Relaxed point defects in W11Cu21Se4S40 (C2)

Each is one defect in a periodic cell, named by the atoms that it adds and removes. Nearby atoms may have rearranged, and its site needn't be the most stable one. Unless it was free, the lattice is the bulk crystal's, which may come from another functional.

One Cu vacancy (Cu20S40Se4W11), relaxed in r2SCAN:
75
Lattice="-5.1227 0 18.8969 3.4522 -5.3194 18.8973 6.9044 0 37.7947" pbc="T T T"
W -0.83 -0.024 6.021
Cu 0.011 -0.017 8.604
S 1.674 -1.322 9.539
W 0.863 -0.043 11.182
Cu -1.709 -0.04 12.07
S 0.047 -1.34 12.806
Cu 1.704 -0.053 13.763
Cu -3.527 -0.177 15.5
S -1.775 -1.382 16.427
S 1.717 -1.186 18.03
W -2.632 -0.162 18.072
Se 2.549 -3.732 20.74
S 0.078 -1.15 21.535
S 3.546 -1.239 23.093
S 0.963 -4.085 24.113
S -1.593 -1.259 24.778
S 4.236 -4.04 25.741
S 1.715 -1.297 26.699
S -0.886 -4.063 27.446
Cu 3.471 -0.012 27.491
W 0.891 -0.033 28.348
Cu -1.686 -0.045 29.209
S 2.684 -4.065 29.278
S 0.07 -1.342 29.959
Cu 1.719 -0.056 30.928
S 3.366 -1.356 31.884
Cu 5.128 -0.04 32.574
S 0.76 -4.144 32.689
W 2.577 -0.015 33.51
S -1.777 -1.326 33.659
S 4.356 -4.037 34.38
Cu -0.003 -0.023 34.365
W 5.992 -5.295 35.241
S 1.774 -1.229 35.162
Cu 3.381 -5.293 36.045
Se -1.249 -4.404 36.203
Se 5.619 -0.778 36.753
S 2.315 -3.981 37.634
Cu 6.908 -5.228 37.811
S 0.044 -1.211 38.698
Cu 1.821 -5.211 39.506
S 6.242 -3.925 39.596
S 3.674 -1.28 40.053
Cu 5.204 -0.031 41.236
Cu 5.274 -5.202 41.262
S 1.026 -3.961 41.286
W 2.676 -5.24 42.086
S 6.912 -1.284 42.17
Cu 0.084 -5.29 42.94
S 4.293 -3.963 42.946
Cu 0.108 -0.004 42.953
S 1.739 -1.328 43.911
Cu 3.508 -5.302 44.665
S 7.883 -4.045 44.715
Cu 3.504 -0.056 44.689
S 5.275 -1.329 45.441
W 0.927 -0.025 45.534
S 2.711 -4.055 46.444
S 0.101 -1.307 47.161
S 5.97 -4.075 48.079
Cu 1.79 -0.025 48.092
S 3.456 -1.321 49.03
S 0.831 -4.09 49.797
W 2.602 -0.071 50.667
S 4.376 -4.071 51.561
S 1.743 -1.411 52.226
S 7.653 -4.026 53.089
S 2.513 -3.993 54.901
S 6.23 -3.886 56.784
W 7.897 -5.081 57.509
Se 3.659 -1.499 57.626
Cu 5.302 -5.289 58.346
W 2.726 -5.273 59.271
S 4.397 -4.058 60.108
S 4.455 -4.072 68.741
